Relaxed point defects in Zn3Ta2O8 (C2/c)

Each is one defect in a periodic cell, named by the atoms that it adds and removes. Nearby atoms may have rearranged, and its site needn't be the most stable one. Unless it was free, the lattice is the bulk crystal's, which may come from another functional.

Ta in place of one O atom (O63Ta17Zn24, charge -1), loosely relaxed in r2SCAN:
104
Lattice="-4.6877 0 -8.5331 8.8657 -8.4105 -0.0038 -8.8657 -8.4105 0.0038" pbc="T T T"
Zn -6.065 -12.376 -8.523
Zn -1.583 -8.332 -8.423
O -4.54 -11.455 -7.805
O -9.039 -7.297 -7.816
Zn -3.318 -3.906 -7.811
O -4.738 -15.838 -7.673
O -9.228 -11.826 -7.714
O -0.299 -11.787 -7.691
O -4.695 -7.538 -7.652
O -0.133 -7.252 -7.689
O -4.848 -2.905 -7.613
Ta -4.494 -9.574 -7.48
Ta -8.934 -5.441 -7.473
O -7.022 -13.615 -7.367
Ta -0.031 -5.383 -7.365
O -7.033 -5.272 -7.358
Ta -4.542 -1.009 -7.439
O -2.205 -13.711 -7.325
O -6.602 -9.591 -7.325
O -11.495 -9.474 -7.307
O -2.588 -9.503 -7.266
O 2.237 -9.384 -7.298
O -2.21 -5.365 -7.324
Zn -10.085 -10.604 -6.452
Zn -1.264 -10.676 -6.441
Zn -5.735 -6.44 -6.446
Zn 3.136 -6.325 -6.404
O -4.398 -5.238 -5.565
O -0.396 -13.754 -5.536
O -8.81 -9.471 -5.543
O -4.84 -9.522 -5.518
O 0.001 -9.486 -5.546
O 4.008 -9.427 -5.508
O -0.41 -5.328 -5.462
Ta -2.588 -13.786 -5.387
O -4.471 -13.608 -5.426
Ta -6.905 -9.739 -5.34
Ta 1.897 -9.538 -5.342
Ta -2.509 -5.49 -5.316
O -2.3 -3.358 -5.256
O -2.217 -11.773 -5.164
O -6.682 -7.569 -5.187
O 2.077 -7.44 -5.244
O -2.442 -15.656 -5.111
O 1.992 -11.43 -5.099
O -2.467 -7.342 -5.062
O -6.82 -11.552 -5.006
Zn -9.746 -8.176 -4.443
Zn -5.352 -3.991 -4.388
Zn 0.672 -12.747 -4.282
Zn -0.971 -8.363 -4.317
Zn -3.801 -8.673 -4.17
Zn 5.115 -8.562 -4.21
Zn -5.546 -12.77 -3.882
Zn 0.754 -4.694 -3.869
O -2.19 -1.108 -3.563
O -6.658 -5.32 -3.549
O -2.466 -13.483 -3.391
O -2.259 -9.566 -3.428
O -6.866 -9.266 -3.389
O 2.048 -9.22 -3.404
O -2.398 -5.083 -3.402
Ta -6.575 -7.19 -3.257
Ta 2.183 -7.073 -3.261
Ta -2.156 -2.972 -3.292
Ta -2.163 -11.451 -3.186
O -4.251 -11.353 -3.115
O 4.133 -7.388 -3.112
O -8.713 -7.24 -3.103
O -4.263 -3.067 -3.099
O -0.281 -3.135 -3.107
O -0.253 -11.553 -3.03
O 0.107 -7.489 -3.045
O -4.681 -7.352 -3.039
Zn -3.478 -14.656 -2.202
Zn 1.068 -10.355 -2.178
Zn -7.912 -10.348 -2.152
Zn -3.331 -6.243 -2.102
Ta 2.162 -5.232 -1.46
O -2.578 -11.634 -1.261
O 2.391 -11.539 -1.3
O -6.943 -7.284 -1.29
O 6.781 -7.287 -1.279
O -2.475 -3.101 -1.326
Ta -0.181 -15.558 -1.173
Ta -4.708 -11.516 -1.234
O -1.995 -7.301 -1.169
Ta 4.29 -11.431 -1.135
O 2.071 -7.326 -1.137
Ta -0.037 -7.142 -1.127
O 2.148 -3.034 -1.047
O -0.075 -13.699 -0.861
O 0.122 -9.229 -0.905
O 4.266 -5.219 -0.903
O -4.357 -5.067 -0.932
O 0.005 -0.782 -0.906
O -4.566 -9.615 -0.82
O 4.411 -9.568 -0.788
O 0.113 -5.208 -0.689
Zn 1.452 -12.752 -0.101
Zn -2.992 -8.648 -0.118
Zn 5.871 -8.5 -0.07
Zn -5.847 -8.311 -0.074
Zn -1.418 -4.037 -0.034

Ta in place of one O atom (O63Ta17Zn24, charge -3), loosely relaxed in r2SCAN:
104
Lattice="-4.6877 0 -8.5331 8.8657 -8.4105 -0.0038 -8.8657 -8.4105 0.0038" pbc="T T T"
Zn -6.064 -12.443 -8.497
Zn -1.58 -8.316 -8.476
O -4.555 -11.436 -7.851
O -0.103 -7.274 -7.754
O -9.023 -7.247 -7.835
O -4.796 -15.824 -7.67
O -0.283 -11.744 -7.737
O -4.669 -7.514 -7.661
O -9.001 -11.839 -7.605
Ta -4.482 -9.553 -7.524
Ta -8.924 -5.391 -7.482
O -4.937 -2.878 -7.527
Ta -4.551 -1.002 -7.496
O -7.005 -13.7 -7.363
O -6.58 -9.532 -7.384
Ta -0.024 -5.397 -7.359
O -7.03 -5.222 -7.371
O -2.175 -13.665 -7.342
O -2.569 -9.51 -7.329
O 2.202 -9.374 -7.313
O -2.197 -5.491 -7.326
Zn -3.381 -3.884 -7.283
O -11.513 -9.337 -7.229
Zn -1.258 -10.664 -6.451
Zn -10.094 -10.596 -6.548
Zn -5.752 -6.427 -6.487
Zn 3.134 -6.324 -6.317
O -0.36 -13.707 -5.555
O -8.819 -9.455 -5.608
O -4.819 -9.482 -5.567
O -4.371 -5.243 -5.641
O -4.406 -13.592 -5.516
O -0.01 -9.492 -5.534
O 3.985 -9.395 -5.523
O -0.454 -5.411 -5.454
Ta -2.568 -13.746 -5.39
Ta -6.908 -9.685 -5.409
O -2.391 -3.391 -5.389
Ta 1.912 -9.507 -5.345
O 2.045 -7.483 -5.254
Ta -2.468 -5.636 -5.323
O -6.687 -7.546 -5.218
O -2.397 -15.616 -5.109
O -2.195 -11.74 -5.14
O -6.726 -11.472 -5.054
O 1.98 -11.419 -5.062
O -2.493 -7.46 -5.037
Zn -9.747 -8.222 -4.437
Zn -5.38 -4.047 -4.444
Zn 5.103 -8.478 -4.284
Zn 0.672 -12.726 -4.248
Zn -0.946 -8.431 -4.236
Zn -3.839 -8.781 -4.098
Zn 0.704 -4.829 -3.825
Zn -5.727 -12.7 -3.742
O -6.661 -5.357 -3.571
O -2.251 -1.114 -3.645
O -2.44 -5.111 -3.455
O -2.461 -13.478 -3.382
O -6.873 -9.276 -3.436
O 2.024 -9.191 -3.405
O -0.362 -3.168 -3.371
Ta -2.198 -2.975 -3.395
O -2.251 -9.566 -3.336
Ta -6.607 -7.235 -3.257
Ta 2.191 -7.002 -3.25
O -4.312 -3.109 -3.15
Ta -2.199 -11.47 -3.133
O -4.219 -11.335 -3.068
O 0.096 -7.394 -3.065
O -8.714 -7.256 -3.116
O 4.135 -7.317 -3.143
O -0.265 -11.563 -2.985
O -4.7 -7.386 -3.035
Zn -7.404 -10.984 -2.467
Zn -3.506 -14.602 -2.183
Zn 1.064 -10.344 -2.195
Zn -3.356 -6.249 -2.122
O -2.476 -3.084 -1.419
O 2.378 -11.55 -1.315
O -6.941 -7.267 -1.291
O 6.768 -7.299 -1.345
Ta 2.089 -5.083 -1.31
Ta -0.194 -15.618 -1.17
O -2.585 -11.674 -1.216
Ta 4.276 -11.428 -1.197
O -1.992 -7.255 -1.189
Ta -4.747 -11.486 -1.136
O 2.059 -7.252 -1.13
Ta -0.012 -7.061 -1.129
O -4.353 -5.047 -0.96
O -0.073 -13.738 -0.867
O 4.4 -9.56 -0.875
O 0.14 -9.185 -0.935
O 4.248 -5.181 -0.859
O 0.031 -0.785 -0.9
O -4.57 -9.574 -0.779
O 0.035 -5.162 -0.6
O 2.325 -3.14 -0.258
Zn -2.981 -8.596 -0.158
Zn 1.428 -12.77 -0.118
Zn 5.875 -8.517 -0.118
Zn -1.427 -3.953 -0.07
Zn -5.858 -8.266 -0.039

Ta in place of one O atom (O63Ta17Zn24, charge +2, atomic moments summing to 0.8 μB), loosely relaxed in r2SCAN:
104
Lattice="-4.6877 0 -8.5331 8.8657 -8.4105 -0.0038 -8.8657 -8.4105 0.0038" pbc="T T T"
Zn -6.067 -12.407 -8.468
Zn -10.53 -8.184 -8.525
O -4.532 -11.487 -7.752
O -8.972 -7.29 -7.752
Zn -6.82 -3.215 -7.793
O -4.79 -15.935 -7.663
O -9.133 -11.797 -7.682
O -0.133 -11.698 -7.673
O -0.162 -7.276 -7.739
O -4.87 -2.918 -7.698
O -4.775 -7.614 -7.61
Ta -8.912 -5.429 -7.475
Zn -3.992 -4.513 -7.509
Ta -4.447 -1.076 -7.47
Ta -4.417 -9.632 -7.38
O -11.423 -9.499 -7.354
Ta -0.019 -5.447 -7.414
O -2.178 -5.336 -7.372
O -7.017 -13.677 -7.327
O -2.134 -13.701 -7.33
O -6.599 -9.592 -7.295
O 2.169 -9.526 -7.34
O -2.548 -9.427 -7.345
O -7.023 -5.189 -7.285
Zn -1.259 -10.612 -6.481
Zn -5.814 -6.463 -6.427
Zn 3.143 -6.423 -6.36
Zn -1.271 -2.259 -6.41
O -4.358 -5.227 -5.662
O 4.023 -9.447 -5.551
O -4.41 -13.66 -5.509
O -0.397 -13.742 -5.529
O -4.809 -9.616 -5.464
O -8.837 -9.5 -5.527
O 0.017 -9.491 -5.492
O -0.384 -5.385 -5.481
Ta -2.503 -13.826 -5.383
Ta -6.953 -9.659 -5.353
Ta 1.908 -9.524 -5.343
Ta -2.42 -5.458 -5.261
O -2.233 -11.749 -5.184
O 2.032 -11.455 -5.204
O -6.693 -7.616 -5.175
O -2.232 -3.391 -5.159
O -2.402 -15.694 -5.139
O -6.871 -11.547 -5.055
O 2.109 -7.512 -5.137
O -2.459 -7.312 -5.012
Zn -9.741 -8.219 -4.371
Zn -5.332 -4.005 -4.395
Zn 0.718 -12.767 -4.309
Zn -5.296 -12.402 -4.336
Zn 5.166 -8.595 -4.27
Zn -0.953 -8.33 -4.294
Zn -3.784 -8.65 -4.155
Zn 0.719 -4.397 -4.212
O -6.618 -5.355 -3.607
O -2.171 -1.144 -3.53
O -2.42 -13.496 -3.412
O -2.251 -9.579 -3.411
O 2.07 -9.378 -3.359
O -6.851 -9.287 -3.369
O -2.413 -5.093 -3.363
Ta -2.136 -11.458 -3.224
Ta -6.587 -7.214 -3.201
O 2.218 -5.297 -3.233
O -0.247 -11.61 -3.057
Ta 2.29 -7.37 -3.068
O 4.219 -7.398 -3.109
O -8.703 -7.254 -3.073
O -4.254 -3.101 -3.091
Ta -2.118 -2.984 -3.139
O -4.254 -11.481 -3.032
O 0.171 -7.472 -3.016
O -4.693 -7.368 -3.025
O -0.236 -3.224 -3.003
Zn -3.372 -14.66 -2.198
Zn -7.786 -10.466 -2.094
Zn 1.042 -10.488 -2.132
Zn -3.403 -6.212 -2.096
O 2.349 -11.631 -1.255
O 6.771 -7.379 -1.262
O -6.927 -7.233 -1.252
O 2.419 -3.294 -1.292
O -2.531 -11.607 -1.241
Ta 4.228 -11.408 -1.175
O -2.04 -7.291 -1.21
Ta 2.259 -5.478 -1.196
O -2.521 -2.995 -1.242
Ta -0.206 -15.609 -1.149
Ta -4.552 -11.33 -1.077
Ta -0.141 -7.346 -1.085
O 0.142 -9.29 -0.885
O 4.321 -5.18 -0.947
O -4.383 -5.048 -0.896
O 0.126 -0.821 -0.921
O -0.123 -13.753 -0.814
O -4.517 -9.492 -0.817
O 4.257 -9.549 -0.843
O 0.362 -5.471 -0.657
Zn 2.892 -8.104 -0.242
Zn 1.419 -12.852 -0.072
Zn 5.763 -8.576 -0.09
Zn -2.951 -8.569 -0.003

Ta in place of one O atom (O63Ta17Zn24, charge +4, atomic moments summing to 0.8 μB), loosely relaxed in r2SCAN:
104
Lattice="-4.6877 0 -8.5331 8.8657 -8.4105 -0.0038 -8.8657 -8.4105 0.0038" pbc="T T T"
Zn -6.043 -12.419 -8.491
Zn -10.556 -8.145 -8.467
Zn -7.706 -8.583 -8.432
Zn -6.814 -3.226 -7.854
O -0.197 -7.26 -7.789
O -4.793 -15.955 -7.66
O -9.132 -11.807 -7.72
O -0.141 -11.677 -7.671
O -4.522 -11.505 -7.722
O -8.991 -7.271 -7.704
O -4.851 -2.947 -7.722
O -4.792 -7.602 -7.591
Ta -8.914 -5.401 -7.467
Zn -4.113 -4.614 -7.51
Ta -4.443 -1.1 -7.483
Ta -4.427 -9.661 -7.354
O 2.153 -9.562 -7.354
O -2.566 -9.4 -7.364
Ta -0.007 -5.443 -7.409
O -2.204 -5.3 -7.449
O -7.013 -13.681 -7.346
O -2.13 -13.7 -7.32
O -6.59 -9.591 -7.268
O -11.43 -9.507 -7.344
O -7.01 -5.185 -7.298
Zn -1.252 -10.558 -6.487
Zn -5.87 -6.475 -6.383
Zn 3.187 -6.383 -6.393
Zn -1.286 -2.285 -6.431
O -4.372 -5.26 -5.66
O 4.003 -9.446 -5.554
O -0.397 -13.724 -5.517
O -4.392 -13.618 -5.513
O -8.863 -9.52 -5.53
O 0.033 -9.435 -5.478
O -0.392 -5.393 -5.501
Ta -2.48 -13.822 -5.374
O -4.795 -9.686 -5.432
Ta 1.914 -9.605 -5.386
Ta -6.995 -9.656 -5.334
Ta -2.432 -5.456 -5.26
O -2.231 -11.71 -5.187
O 2.018 -11.484 -5.185
O -6.707 -7.646 -5.155
O -2.23 -3.41 -5.165
O -2.426 -15.687 -5.11
O -6.87 -11.556 -5.054
O 2.15 -7.483 -5.132
O -2.421 -7.311 -5.01
Zn -5.102 -12.092 -4.596
Zn -9.749 -8.221 -4.364
Zn -5.337 -4.044 -4.362
Zn 0.722 -12.827 -4.252
Zn 5.181 -8.629 -4.284
Zn -0.888 -8.257 -4.258
Zn -3.747 -8.663 -4.156
Zn 0.746 -4.409 -4.221
O -6.601 -5.389 -3.591
O -2.167 -1.153 -3.527
O -2.405 -13.459 -3.409
O -2.178 -9.535 -3.394
O 2.066 -9.362 -3.376
O -6.855 -9.312 -3.355
O -2.442 -5.111 -3.37
Ta -2.091 -11.418 -3.244
Ta 2.358 -7.417 -3.188
Ta -6.579 -7.247 -3.169
O -0.215 -11.603 -3.056
O 4.233 -7.409 -3.064
O -8.702 -7.269 -3.066
O 2.082 -5.386 -3.138
O -4.262 -3.097 -3.097
Ta -2.122 -2.992 -3.149
O -4.224 -11.412 -3.05
O -4.686 -7.401 -3.03
O -0.241 -3.25 -3.009
O 0.257 -7.412 -2.895
Zn -3.317 -14.64 -2.209
Zn -7.821 -10.473 -2.11
Zn 1.051 -10.478 -2.116
Zn -3.46 -6.202 -2.099
O 2.342 -11.625 -1.256
O 6.767 -7.379 -1.253
O 2.444 -3.319 -1.321
O -2.532 -2.994 -1.256
O -2.513 -11.583 -1.241
Ta 4.22 -11.395 -1.177
O -2.123 -7.333 -1.169
O -6.929 -7.235 -1.235
Ta 2.3 -5.336 -1.156
Ta -0.208 -15.618 -1.145
Ta -4.481 -11.279 -1.101
Ta -0.276 -7.418 -1.025
O 4.301 -5.193 -0.98
O 4.232 -9.533 -0.865
O 0.074 -9.323 -0.875
O -4.394 -5.039 -0.884
O 0.124 -0.836 -0.92
O -0.117 -13.76 -0.814
O -4.544 -9.466 -0.798
O 0.414 -5.557 -0.75
Zn 2.868 -8.097 -0.26
Zn 1.435 -12.872 -0.083
Zn 5.748 -8.58 -0.101

Ta in place of one O atom (O63Ta17Zn24, charge +6, atomic moments summing to 0.5 μB), loosely relaxed in r2SCAN:
104
Lattice="-4.6877 0 -8.5331 8.8657 -8.4105 -0.0038 -8.8657 -8.4105 0.0038" pbc="T T T"
Zn -7.736 -8.57 -8.492
Zn -1.702 -8.167 -8.489
Zn -6.601 -11.813 -7.871
O -9.243 -7.212 -7.786
O -0.385 -11.711 -7.656
O -4.669 -11.484 -7.739
O -4.861 -7.586 -7.659
O -0.134 -7.335 -7.672
O -4.541 -3.118 -7.747
O -4.4 -15.847 -7.627
O -9.008 -11.792 -7.58
Ta -11.141 -7.416 -7.601
Ta -4.486 -9.587 -7.474
Ta -8.859 -5.207 -7.508
O -2.331 -13.824 -7.446
O -7.015 -5.225 -7.379
O -6.7 -9.686 -7.276
O -2.625 -9.427 -7.298
O 2.365 -9.354 -7.323
O -11.437 -9.337 -7.307
Ta -0.031 -5.492 -7.337
O -2.132 -5.281 -7.282
Ta -4.547 -1.334 -7.334
O -7.006 -13.637 -7.235
Zn -5.676 -6.343 -6.457
Zn -10.049 -10.613 -6.431
Zn -1.317 -10.537 -6.398
Zn 3.194 -6.368 -6.405
O -2.25 -15.609 -5.607
O -0.434 -13.616 -5.606
O -4.385 -13.631 -5.478
O 4.063 -9.651 -5.46
O -8.837 -9.368 -5.466
O -4.905 -9.439 -5.512
O -0.022 -9.38 -5.517
O -4.45 -5.167 -5.529
Ta 1.847 -9.49 -5.358
O -0.424 -5.383 -5.426
Ta -2.555 -5.309 -5.357
Ta -6.953 -9.611 -5.295
Ta -2.519 -13.631 -5.244
O 1.962 -11.384 -5.224
O 2.245 -7.513 -5.153
O -6.763 -7.434 -5.165
O -2.229 -3.266 -5.171
O -2.279 -11.699 -5.147
O -6.908 -11.459 -5.018
O -2.493 -7.177 -5.023
Zn -5.311 -3.785 -4.48
Zn 0.657 -12.579 -4.383
Zn -9.943 -8.212 -4.357
Zn -5.366 -12.424 -4.292
Zn -3.746 -8.496 -4.333
Zn -0.954 -8.126 -4.341
Zn 0.671 -4.441 -4.185
Zn 4.695 -9.163 -3.659
O -6.666 -5.116 -3.526
O -2.393 -13.563 -3.366
O -2.28 -9.48 -3.448
O 2.053 -9.268 -3.397
Ta -6.725 -6.926 -3.353
O 2.235 -5.311 -3.437
O -2.527 -4.943 -3.368
O -2.237 -1.042 -3.421
O -6.808 -9.222 -3.277
Ta -2.112 -2.954 -3.182
O -0.28 -11.547 -3.056
Ta -2.161 -11.309 -3.094
Ta 2.277 -7.168 -3.141
O -4.342 -2.809 -3.098
O -4.26 -11.533 -2.998
O 4.17 -7.434 -2.963
O -4.815 -7.347 -3.018
O 0.165 -7.288 -3.042
O -8.712 -7.201 -3.008
O -0.249 -3.16 -3.026
Zn 1.023 -10.379 -2.151
Zn -3.401 -6.17 -2.161
Zn -3.414 -14.665 -2.098
Zn -7.823 -10.497 -2.113
Zn -5.468 -8.855 -1.885
O -2.555 -3.036 -1.262
O 2.27 -11.594 -1.224
O -2.48 -11.505 -1.205
O -2.172 -7.352 -1.201
O 1.89 -7.24 -1.21
O 2.377 -3.161 -1.199
Ta -0.192 -15.818 -1.114
Ta 4.146 -11.387 -1.148
O -6.821 -7.356 -1.108
O 6.834 -7.269 -1.099
Ta -0.256 -7.232 -1.12
Ta -4.585 -11.622 -1.047
O 0.046 -9.263 -0.9
O -4.399 -5.006 -0.936
O 0.069 -0.876 -0.866
O 4.278 -9.528 -0.806
O -0.12 -5.356 -0.823
O 4.491 -5.153 -0.829
O -4.441 -9.701 -0.65
Zn 1.116 -12.8 -0.15
Zn 1.461 -4.524 -0.113
Zn -1.385 -4.016 -0.11
Zn 5.795 -8.616 -0.041

Ta in place of one O atom (O63Ta17Zn24, charge -2, atomic moments summing to 0.7 μB), loosely relaxed in r2SCAN:
104
Lattice="-4.6877 0 -8.5331 8.8657 -8.4105 -0.0038 -8.8657 -8.4105 0.0038" pbc="T T T"
Zn -6.059 -12.447 -8.506
Zn -1.602 -8.269 -8.494
O -4.548 -11.435 -7.867
O -0.111 -7.258 -7.751
O -9.04 -7.248 -7.812
O -4.776 -15.84 -7.681
O -0.292 -11.75 -7.723
O -4.688 -7.514 -7.675
O -9.032 -11.828 -7.611
Ta -4.478 -9.559 -7.521
Ta -8.923 -5.389 -7.468
O -4.917 -2.904 -7.527
Ta -4.548 -1.024 -7.509
O -7.009 -13.693 -7.367
O -6.582 -9.537 -7.377
O -7.026 -5.235 -7.368
O -2.196 -13.671 -7.331
O -2.569 -9.485 -7.337
O 2.207 -9.384 -7.318
O -2.178 -5.457 -7.283
Ta -0.031 -5.388 -7.348
Zn -3.324 -3.852 -7.286
O -11.512 -9.38 -7.225
Zn -1.267 -10.652 -6.458
Zn -10.073 -10.587 -6.502
Zn -5.744 -6.434 -6.467
Zn 3.154 -6.337 -6.372
O -4.811 -9.502 -5.566
O -8.804 -9.448 -5.587
O -4.363 -5.262 -5.609
O -0.377 -13.708 -5.542
O -4.448 -13.592 -5.455
O 0.006 -9.49 -5.549
O 3.977 -9.387 -5.53
Ta -2.588 -13.743 -5.39
Ta -6.897 -9.711 -5.401
Ta 1.922 -9.549 -5.357
O -0.419 -5.394 -5.425
O -2.395 -3.378 -5.374
Ta -2.464 -5.628 -5.298
O -6.672 -7.571 -5.206
O 2.055 -7.455 -5.247
O -2.414 -15.612 -5.114
O -2.206 -11.737 -5.146
O -6.74 -11.514 -5.089
O 1.985 -11.438 -5.073
O -2.489 -7.455 -5.039
Zn -9.756 -8.207 -4.442
Zn -5.371 -4.061 -4.425
Zn 5.102 -8.481 -4.291
Zn -0.943 -8.426 -4.265
Zn 0.673 -12.752 -4.232
Zn -3.832 -8.783 -4.098
Zn -5.644 -12.67 -3.797
Zn 0.681 -4.782 -3.786
O -6.655 -5.369 -3.566
O -2.259 -1.098 -3.635
O -2.477 -13.471 -3.385
O -6.852 -9.309 -3.423
O 2.029 -9.203 -3.416
O -2.421 -5.102 -3.431
O -0.379 -3.119 -3.361
Ta -2.221 -2.956 -3.378
O -2.233 -9.562 -3.345
Ta -6.596 -7.246 -3.252
Ta 2.205 -7.053 -3.292
Ta -2.186 -11.462 -3.146
O -4.213 -11.289 -3.068
O 0.1 -7.424 -3.061
O 4.132 -7.354 -3.113
O -8.705 -7.269 -3.121
O -4.318 -3.102 -3.137
O -0.258 -11.564 -2.99
O -4.691 -7.392 -3.03
Zn -7.467 -10.959 -2.466
Zn -3.502 -14.608 -2.177
Zn 1.065 -10.351 -2.189
Zn -3.368 -6.243 -2.117
Ta 2.108 -5.025 -1.423
O -2.482 -3.077 -1.4
O 2.377 -11.554 -1.318
O -6.942 -7.276 -1.291
O 6.768 -7.31 -1.338
Ta -0.194 -15.629 -1.182
O -2.584 -11.678 -1.222
Ta 4.273 -11.423 -1.176
O -2.003 -7.265 -1.183
O 2.041 -7.191 -1.161
Ta -4.712 -11.473 -1.137
Ta -0.051 -7.078 -1.134
O -0.077 -13.751 -0.873
O 4.376 -9.553 -0.854
O 0.153 -9.175 -0.939
O 4.235 -5.171 -0.873
O -4.355 -5.049 -0.944
O 0.045 -0.805 -0.91
O -4.594 -9.566 -0.77
O 0.056 -5.172 -0.658
O 2.296 -3.155 -0.356
Zn 1.432 -12.787 -0.136
Zn -3.01 -8.587 -0.117
Zn 5.861 -8.519 -0.111
Zn -1.414 -3.972 -0.071
Zn -5.882 -8.253 -0.01

Ta in place of one Zn atom (O64Ta17Zn23, charge +3), loosely relaxed in r2SCAN:
104
Lattice="-4.6877 0 -8.5331 8.8657 -8.4105 -0.0038 -8.8657 -8.4105 0.0038" pbc="T T T"
Zn -6.059 -12.408 -8.496
Zn -1.66 -8.255 -8.516
Zn -10.52 -8.217 -8.53
O -8.979 -7.296 -7.757
Zn -6.707 -3.309 -7.834
O -9.28 -11.787 -7.658
O -4.551 -11.478 -7.744
O -4.75 -7.571 -7.676
O -0.151 -7.275 -7.748
O -4.567 -3.092 -7.734
O -4.768 -15.95 -7.614
O -0.186 -11.737 -7.644
Ta -0.013 -5.421 -7.474
O 2.255 -9.721 -7.357
Ta -4.473 -9.622 -7.399
Ta -8.928 -5.439 -7.442
O -2.325 -5.28 -7.368
Ta -4.447 -1.024 -7.422
O -2.151 -13.727 -7.305
O -7.027 -13.644 -7.316
O -6.602 -9.567 -7.305
O -11.44 -9.484 -7.312
O -2.586 -9.457 -7.295
O -7.032 -5.17 -7.281
Zn -1.273 -10.645 -6.453
Zn -5.743 -6.401 -6.451
Zn 3.131 -6.375 -6.365
Zn -1.266 -2.213 -6.341
O -0.468 -5.332 -5.56
O -4.403 -5.233 -5.566
O -0.417 -13.785 -5.496
O -4.421 -13.634 -5.522
O -4.826 -9.57 -5.482
O 0.026 -9.471 -5.539
O 4.029 -9.529 -5.523
O -8.845 -9.428 -5.51
Ta -2.531 -13.842 -5.355
Ta -6.957 -9.606 -5.361
Ta 1.897 -9.618 -5.308
O -2.248 -11.763 -5.184
O -6.662 -7.554 -5.168
O 2.17 -7.584 -5.192
Ta -2.529 -5.395 -5.232
O -2.484 -15.71 -5.09
O -6.912 -11.478 -5.054
O 2.005 -11.506 -5.127
O -2.457 -7.269 -5.055
O -2.254 -3.349 -5.116
Zn -0.929 -8.245 -4.369
Zn -5.371 -12.418 -4.334
Zn -9.789 -8.189 -4.349
Zn 0.654 -4.4 -4.268
Zn -5.337 -4.036 -4.323
Zn 0.683 -12.838 -4.246
Zn -3.761 -8.598 -4.207
Zn 5.124 -8.631 -4.197
O -2.226 -9.558 -3.49
O 2.181 -5.358 -3.513
O -6.64 -5.332 -3.491
O -2.186 -1.126 -3.46
O -2.443 -13.479 -3.387
O -6.833 -9.254 -3.378
O 2.014 -9.306 -3.381
Ta -2.143 -11.427 -3.255
O -2.432 -5.074 -3.327
Ta -6.554 -7.198 -3.196
Ta 2.292 -7.214 -3.201
O -0.266 -11.601 -3.057
O 0.156 -7.33 -3.065
O -8.716 -7.248 -3.057
Ta -2.131 -2.979 -3.111
O -4.304 -11.486 -3.034
O -4.674 -7.364 -3.015
O 4.174 -7.384 -3.049
O -0.239 -3.208 -3.002
O -4.262 -3.079 -3.047
Zn -7.866 -10.34 -2.207
Zn -3.394 -14.632 -2.136
Zn 1.047 -10.475 -2.147
Zn -3.393 -6.216 -2.063
O 1.949 -7.316 -1.262
Ta -0.191 -15.609 -1.153
O 2.34 -11.595 -1.228
O -2.514 -11.5 -1.228
O -2.072 -7.391 -1.235
O 6.781 -7.379 -1.218
O -6.945 -7.288 -1.243
O 2.272 -3.248 -1.214
O -2.502 -3.027 -1.202
Ta -4.485 -11.415 -1.094
Ta 4.226 -11.436 -1.126
Ta -0.187 -7.391 -1.139
O 0.072 -9.32 -0.915
O 0.072 -5.406 -0.868
O -4.393 -5.062 -0.879
O 4.466 -5.079 -0.903
O 0.078 -0.858 -0.873
O -0.116 -13.764 -0.784
O -4.558 -9.568 -0.788
O 4.312 -9.568 -0.791
Zn 5.847 -8.636 -0.062
Zn 1.422 -12.829 -0.034
Zn -3.007 -8.615 -0.017
Ta 1.267 -4.313 -0.018
